Relaxed structures from a DFT study of these cases:
- Ti in place of one Al atom in the top plane of the Al/Co-terminated CoAl(110) surface
- Ti in place of one Al atom 2.1 Å below the Al/Co-terminated CoAl(110) surface
- Ti in place of one Al atom 4.1 Å below the Al/Co-terminated CoAl(110) surface

They can include metastable forms, forms that only their symmetry keeps from distorting, and reference structures, such as a clean host or a free molecule. Many lattices were held, and may come from another functional. Learned potentials proposed many of the starting structures, and made any amorphous part.

A slab (35 Al, 36 Co and 1 Ti atoms), relaxed in rev-vdW-DF2 with the first 24 atoms held:
72
Lattice="8.509 0 0 -2.8363 8.0223 0 0 0 23.5" pbc="T T F"
Al 0 0 5.5
Co 6.145 0.669 5.5
Al 3.782 1.337 5.5
Co 1.418 2.006 5.5
Al -0.945 2.674 5.5
Co 5.2 3.343 5.5
Al 2.836 4.011 5.5
Co 0.473 4.68 5.5
Al -1.891 5.348 5.5
Co 4.255 6.017 5.5
Al 1.891 6.685 5.5
Co -0.473 7.354 5.5
Co 4.255 0 7.506
Al 1.891 0.669 7.506
Co -0.473 1.337 7.506
Al 5.673 2.006 7.506
Co 3.309 2.674 7.506
Al 0.945 3.343 7.506
Co -1.418 4.011 7.506
Al 4.727 4.68 7.506
Co 2.364 5.348 7.506
Al 0 6.017 7.506
Co -2.364 6.685 7.506
Al 3.782 7.354 7.506
Al 0 0.001 9.504
Co 6.145 0.67 9.515
Al 3.782 1.337 9.507
Co 1.418 2.006 9.513
Al -0.946 2.674 9.507
Co 5.2 3.342 9.515
Al 2.837 4.01 9.504
Co 0.473 4.679 9.512
Al -1.89 5.347 9.504
Co 4.254 6.017 9.507
Al 1.891 6.687 9.504
Co -0.473 7.354 9.512
Co 4.259 0.001 11.513
Al 1.893 0.669 11.524
Co 8.033 1.335 11.511
Al 5.673 2.006 11.535
Co 3.312 2.676 11.511
Al 0.943 3.342 11.524
Co 7.086 4.01 11.513
Al 4.725 4.685 11.52
Co 2.364 5.348 11.501
Al 0 6.017 11.524
Co -2.364 6.685 11.502
Al 3.784 7.349 11.521
Co 6.147 0.667 13.539
Al 3.78 1.338 13.532
Co 1.418 2.005 13.508
Al -0.944 2.672 13.532
Co 5.198 3.344 13.539
Al 2.829 4.02 13.52
Co 0.468 4.677 13.509
Al -1.893 5.36 13.522
Co 4.254 6.017 13.513
Al 1.893 6.674 13.522
Co -0.468 7.356 13.509
Al -2.83 8.013 13.52
Co 8.036 1.304 15.439
Co 3.309 2.707 15.439
Co 7.056 4.025 15.437
Co 2.35 5.339 15.449
Co -2.35 6.694 15.449
Co 1.453 8.008 15.437
Ti 5.672 2.005 15.626
Al 1.922 0.67 15.654
Al 0.914 3.341 15.653
Al 4.715 4.707 15.702
Al 0 6.017 15.664
Al 3.794 7.327 15.702

A slab (35 Al, 36 Co and 1 Ti atoms), relaxed in rev-vdW-DF2 with the first 24 atoms held:
72
Lattice="8.509 0 0 -2.8363 8.0223 0 0 0 23.5" pbc="T T F"
Al 0 0 5.5
Co 6.145 0.669 5.5
Al 3.782 1.337 5.5
Co 1.418 2.006 5.5
Al -0.945 2.674 5.5
Co 5.2 3.343 5.5
Al 2.836 4.011 5.5
Co 0.473 4.68 5.5
Al -1.891 5.348 5.5
Co 4.255 6.017 5.5
Al 1.891 6.685 5.5
Co -0.473 7.354 5.5
Co 4.255 0 7.506
Al 1.891 0.669 7.506
Co -0.473 1.337 7.506
Al 5.673 2.006 7.506
Co 3.309 2.674 7.506
Al 0.945 3.343 7.506
Co -1.418 4.011 7.506
Al 4.727 4.68 7.506
Co 2.364 5.348 7.506
Al 0 6.017 7.506
Co -2.364 6.685 7.506
Al 3.782 7.354 7.506
Al 0 0 9.505
Co 6.146 0.669 9.512
Al 3.782 1.336 9.501
Co 1.418 2.005 9.513
Al -0.945 2.675 9.507
Co 5.2 3.342 9.512
Al 2.836 4.011 9.508
Co 0.473 4.68 9.512
Al 6.618 5.347 9.507
Co 4.254 6.017 9.513
Al 1.89 6.687 9.501
Co -0.473 7.353 9.512
Co 4.254 0 11.504
Al 1.893 0.669 11.525
Co -0.472 1.336 11.508
Al 5.672 2.006 11.525
Co 3.312 2.669 11.507
Al 0.95 3.344 11.53
Co -1.418 4.011 11.512
Al 4.722 4.678 11.53
Co 2.361 5.354 11.507
Al 0 6.017 11.525
Co -2.364 6.686 11.508
Al 3.78 7.353 11.525
Al 0 0 13.526
Co 6.151 0.671 13.506
Al 3.785 1.33 13.532
Co 1.415 1.998 13.52
Al -0.936 2.67 13.531
Co 5.212 3.341 13.521
Co 0.46 4.681 13.521
Al 6.608 5.352 13.531
Co 4.258 6.025 13.52
Al 1.887 6.693 13.532
Co -0.478 7.351 13.506
Ti 2.836 4.011 13.611
Co -0.465 1.333 15.446
Co -1.418 4.011 15.446
Co 6.137 6.689 15.446
Co 4.254 0 15.452
Co 3.317 2.661 15.48
Co 2.355 5.361 15.48
Al 1.891 0.656 15.664
Al 5.686 1.996 15.663
Al 0.939 3.339 15.678
Al 4.734 4.683 15.678
Al -0.013 6.026 15.663
Al 3.782 7.366 15.664

A slab (35 Al, 36 Co and 1 Ti atoms), relaxed in rev-vdW-DF2 with the first 24 atoms held:
72
Lattice="8.509 0 0 -2.8363 8.0223 0 0 0 23.5" pbc="T T F"
Al 0 0 5.5
Co 6.145 0.669 5.5
Al 3.782 1.337 5.5
Co 1.418 2.006 5.5
Al -0.945 2.674 5.5
Co 5.2 3.343 5.5
Al 2.836 4.011 5.5
Co 0.473 4.68 5.5
Al -1.891 5.348 5.5
Co 4.255 6.017 5.5
Al 1.891 6.685 5.5
Co -0.473 7.354 5.5
Co 4.255 0 7.506
Al 1.891 0.669 7.506
Co -0.473 1.337 7.506
Al 5.673 2.006 7.506
Co 3.309 2.674 7.506
Al 0.945 3.343 7.506
Co -1.418 4.011 7.506
Al 4.727 4.68 7.506
Co 2.364 5.348 7.506
Al 0 6.017 7.506
Co -2.364 6.685 7.506
Al 3.782 7.354 7.506
Al 8.507 0 9.508
Co 6.146 0.67 9.515
Al 3.782 1.338 9.508
Co 1.418 2.006 9.512
Al 7.563 2.673 9.508
Co 5.199 3.341 9.515
Al 2.838 4.011 9.508
Co 0.475 4.676 9.515
Al 6.614 5.347 9.505
Co 4.254 6.017 9.518
Al 1.895 6.687 9.505
Co -0.475 7.357 9.515
Co 4.255 0.006 11.52
Al 1.886 0.679 11.535
Co 8.031 1.335 11.515
Al 5.672 2.005 11.53
Co 3.313 2.676 11.515
Al 0.95 3.332 11.535
Co 7.09 4.004 11.52
Al 4.735 4.676 11.532
Co 2.371 5.345 11.52
Co 6.137 6.688 11.52
Al 3.773 7.357 11.531
Ti 0 6.017 11.555
Al 8.504 0.003 13.542
Co 6.144 0.672 13.516
Al 3.781 1.34 13.542
Co 1.418 2.006 13.524
Al 7.564 2.671 13.542
Co 5.2 3.339 13.516
Al 2.84 4.008 13.542
Co 0.475 4.677 13.53
Co 4.254 6.017 13.514
Co -0.476 7.356 13.53
Al 6.609 5.344 13.553
Al 1.899 6.689 13.553
Co 4.247 0.004 15.46
Co 8.035 1.337 15.458
Co 3.308 2.674 15.458
Co -1.413 4.007 15.46
Co 2.363 5.343 15.46
Co -2.365 6.69 15.46
Al 1.886 0.679 15.69
Al 5.671 2.005 15.667
Al 0.949 3.332 15.69
Al 4.729 4.678 15.664
Al -0.001 6.016 15.68
Al 3.778 7.355 15.664
